Relaxed structures from a DFT study of the aqueous cleavage of the Si-O bond of Si(OH)3-OSiH3 (a cluster model of SiO2) by F⁻; no further explicit waters

They can include metastable forms and fragments. Learned potentials proposed many of the starting structures.

The reactants' complex (1 F, 6 H, 4 O and 2 Si atoms, charge -1, singlet), relaxed in B3LYP-D4 in a continuum of water:
13
pbc="F F F"
O -0.722 -2.125 -0.279
Si -0.717 -0.483 -0.44
O -1.247 -0.048 -1.94
O -1.661 0.296 0.59
O 0.871 -0.126 -0.282
Si 1.961 1.042 0.104
F -1.437 0.104 2.943
H -1.581 -2.57 -0.33
H -0.811 -0.451 -2.705
H -1.545 0.197 1.683
H 1.567 1.718 1.365
H 2.038 2.048 -0.984
H 3.283 0.398 0.275

The products' complex (1 F, 6 H, 4 O and 2 Si atoms, charge -1, singlet), relaxed in B3LYP-D4 in a continuum of water:
13
pbc="F F F"
O 0.512 -0.732 1.442
Si 0.972 0.759 1.279
O -0.1 1.94 1.704
O 1.385 1.252 -0.242
O -0.987 -1.831 -0.292
Si -1.195 -1.049 -1.719
F 2.298 1.036 2.201
H -0.38 -1.386 0.415
H -0.604 1.804 2.519
H 1.919 0.644 -0.772
H -2.157 -1.837 -2.528
H -1.741 0.323 -1.527
H 0.078 -0.924 -2.482

An intermediate (1 F, 6 H, 4 O and 2 Si atoms, charge -1, singlet), relaxed in B3LYP-D4 in a continuum of water:
13
pbc="F F F"
O 1.14 0.559 0.871
Si -0.401 -0.12 0.756
O -0.673 -1.721 1.206
O -1.7 0.854 0.296
O -0.124 -0.606 -0.88
Si 0.812 -0.07 -2.093
F -0.693 0.362 2.45
H 1.306 0.965 1.733
H -0.893 -1.801 2.145
H -2.109 1.297 1.053
H 2.237 -0.473 -1.935
H 0.321 -0.659 -3.368
H 0.778 1.413 -2.234
